Relaxed structures from a DFT study of the reaction O-H* + SiMe3Cl → O-SiMe3* + HCl (first ligand exchange) on amorphous SiO2 with 4.1 OH per nm²

They can include metastable forms and reference structures, such as a clean host or a free molecule. Learned potentials proposed many of the starting structures, and made any amorphous part.

A slab (C3H20O60Si30), relaxed in r2SCAN+rVV10 with the first 34 atoms held:
113
Lattice="12.0481 0 0 -0.1842 12.0409 0 0 0 27.5" pbc="T T F"
H 6.495 8.504 6
H 1.397 2.37 6.221
H 5.891 4.253 6.189
H 11.44 11.547 6.236
O 0.269 11.59 6.618
O 0.771 2.226 6.933
O 8.161 3.645 7.092
H 10.634 4.226 7.212
Si 6.606 3.958 7.436
Si 6.571 8.685 7.449
Si 0.771 0.764 7.654
O 7.192 10.182 7.744
H 2.94 4.14 7.884
Si 9.444 3.98 8.027
O 5.941 2.668 8.148
O 7.549 7.546 8.092
O 5.076 8.57 8.086
O 2.237 0.405 8.21
O 6.488 5.182 8.481
O 9.145 0.083 8.704
O 11.695 0.874 8.784
O 9.067 5.368 8.81
O 3.884 10.753 8.875
O 9.703 2.679 8.951
Si 7.654 6.183 8.968
Si 7.948 10.878 9
Si 3.326 0.06 9.346
Si 10.2 1.178 9.301
Si 4.285 9.267 9.312
O 8.806 9.659 9.647
O 2.968 8.441 9.835
O 6.863 11.426 10.101
O 5.329 9.28 10.562
O 2.308 11.819 10.685
Si 3.013 4.294 9.331
O 3.001 5.889 9.468
O 4.47 1.166 9.661
Si 5.368 2.516 9.672
O 4.384 3.748 9.987
O 1.805 3.588 10.155
O 7.32 6.418 10.536
Si 2.848 7.023 10.578
O 6.529 2.625 10.815
O 10.357 1.094 10.901
Si 9.201 9.469 11.211
O 1.407 6.796 11.294
O 10.695 9.98 11.48
O 11.732 3.276 11.566
O 4.133 7.031 11.58
Si 1.3 3.312 11.671
O 9.003 7.956 11.712
Si 7.114 11.488 11.705
O 9.048 3.178 11.776
Si 10.455 2.356 11.921
Si 4.962 8.403 11.911
O 7.97 0.861 12.032
Si 7.614 2.433 12.012
Si 7.655 7.083 11.965
Si 2.012 0.282 12.14
O 8.187 10.36 12.098
O 1.951 1.916 12.22
O 0.338 11.78 12.374
O 6.408 8 12.489
O 1.701 4.575 12.644
O 5.874 11.323 12.732
Si 1.187 6.123 12.759
O 3.967 9.264 12.846
Si 11.431 10.561 12.795
O 7.938 6.053 13.172
O 0.247 9.306 13.341
O 2.769 11.635 13.273
O 10.725 1.812 13.409
O 11.728 6.132 13.381
O 7.149 2.754 13.529
O 1.975 7.172 13.733
O 10.354 11.196 13.846
Si 3.379 10.286 13.954
Si 1.183 8.464 14.366
Si 5.964 11.282 14.384
Si 10.32 0.661 14.473
H 8.036 10.444 14.568
Si 8.238 6.474 14.726
O 9.705 7.2 14.744
O 8.766 0.92 14.817
Si 7.413 1.845 14.88
H 0.56 3.296 14.947
Si 11.198 6.632 14.855
O 2.287 9.514 14.883
O 7.138 10.261 14.869
O 4.58 10.684 14.937
O 6.244 0.732 14.957
H 1.949 2.236 15.051
H 7.039 8.358 15.133
O 7.114 7.418 15.362
O 0.156 7.786 15.428
O 8.353 5.126 15.632
C 1.212 2.773 15.654
O 11.246 0.761 15.765
O 11.105 5.378 15.896
H 9.252 4.971 15.964
H 7.562 3.703 16.06
H 11.883 4.855 16.105
O 7.356 2.756 16.187
H 1.77 3.508 16.242
Si 0.238 1.6 16.736
H 1.728 11.829 16.792
C 1.359 0.36 17.541
H 10.558 3.208 17.51
C 11.266 2.526 17.986
H 0.606 11.693 18.148
H 2.091 0.846 18.19
H 10.68 1.829 18.59
H 11.89 3.109 18.667

A slab (C3H20O60Si30), relaxed in r2SCAN+rVV10 with the first 34 atoms held:
113
Lattice="12.0481 0 0 -0.1842 12.0409 0 0 0 27.5" pbc="T T F"
H 6.495 8.504 6
H 1.397 2.37 6.221
H 5.891 4.253 6.189
H 11.44 11.547 6.236
O 0.269 11.59 6.618
O 0.771 2.226 6.933
O 8.161 3.645 7.092
H 10.634 4.226 7.212
Si 6.606 3.958 7.436
Si 6.571 8.685 7.449
Si 0.771 0.764 7.654
O 7.192 10.182 7.744
H 2.94 4.14 7.884
Si 9.444 3.98 8.027
O 5.941 2.668 8.148
O 7.549 7.546 8.092
O 5.076 8.57 8.086
O 2.237 0.405 8.21
O 6.488 5.182 8.481
O 9.145 0.083 8.704
O 11.695 0.874 8.784
O 9.067 5.368 8.81
O 3.884 10.753 8.875
O 9.703 2.679 8.951
Si 7.654 6.183 8.968
Si 7.948 10.878 9
Si 3.326 0.06 9.346
Si 10.2 1.178 9.301
Si 4.285 9.267 9.312
O 8.806 9.659 9.647
O 2.968 8.441 9.835
O 6.863 11.426 10.101
O 5.329 9.28 10.562
O 2.308 11.819 10.685
Si 3.021 4.285 9.323
O 3.038 5.882 9.443
O 4.474 1.16 9.66
Si 5.365 2.511 9.664
O 4.384 3.74 9.994
O 1.808 3.562 10.122
O 7.335 6.415 10.541
Si 2.857 7.012 10.55
O 6.541 2.627 10.784
O 10.356 1.1 10.903
O 1.396 6.77 11.213
Si 9.174 9.494 11.223
O 10.647 10.042 11.513
Si 1.322 3.289 11.647
O 11.753 3.266 11.557
O 4.127 7.026 11.573
O 9.056 3.197 11.736
O 9.017 7.972 11.699
Si 7.086 11.508 11.712
Si 10.459 2.373 11.908
Si 4.972 8.387 11.912
O 7.969 0.876 12.03
Si 7.626 2.451 11.973
Si 7.694 7.077 11.968
Si 1.991 0.265 12.137
O 8.125 10.35 12.107
O 1.968 1.899 12.212
O 0.303 11.802 12.363
O 6.406 7.94 12.508
O 1.764 4.562 12.582
Si 1.171 6.086 12.667
O 5.829 11.404 12.734
Si 11.396 10.599 12.828
O 4.013 9.235 12.894
O 8.056 6.049 13.159
O 11.706 6.036 13.246
O 2.706 11.561 13.26
O 10.679 1.86 13.417
O 0.175 9.331 13.388
O 7.139 2.821 13.473
O 1.912 7.157 13.655
O 10.358 11.262 13.902
Si 3.327 10.237 13.971
Si 1.086 8.398 14.352
Si 5.865 11.407 14.391
Si 10.263 0.722 14.483
H 2.633 3.196 14.72
Si 8.406 6.479 14.702
O 8.691 0.952 14.798
Si 7.378 1.939 14.837
H 7.618 8.683 14.803
O 6.157 0.876 14.942
Si 11.465 6.166 14.876
O 8.361 8.069 14.903
O 2.246 9.412 14.872
O 7.055 10.438 14.932
O 4.499 10.76 14.941
H 7.952 10.787 14.873
O 9.888 6.022 15.133
O 0.048 7.624 15.345
H 1.326 2.187 15.351
C 2.113 2.893 15.63
O 0.17 4.977 15.628
H 6.474 5.852 15.649
O 7.407 5.63 15.692
O 11.153 0.835 15.829
H 3.072 6.045 15.773
H 7.477 3.873 15.975
O 7.456 2.907 16.106
H 2.828 2.356 16.259
H 10.978 1.576 16.413
Si 1.42 4.363 16.53
C 2.72 5.681 16.741
H 3.578 5.28 17.288
H 2.337 6.534 17.305
H 11.991 3.114 18.093
C 0.715 3.882 18.184
H 0.264 4.743 18.682
H 1.493 3.486 18.839
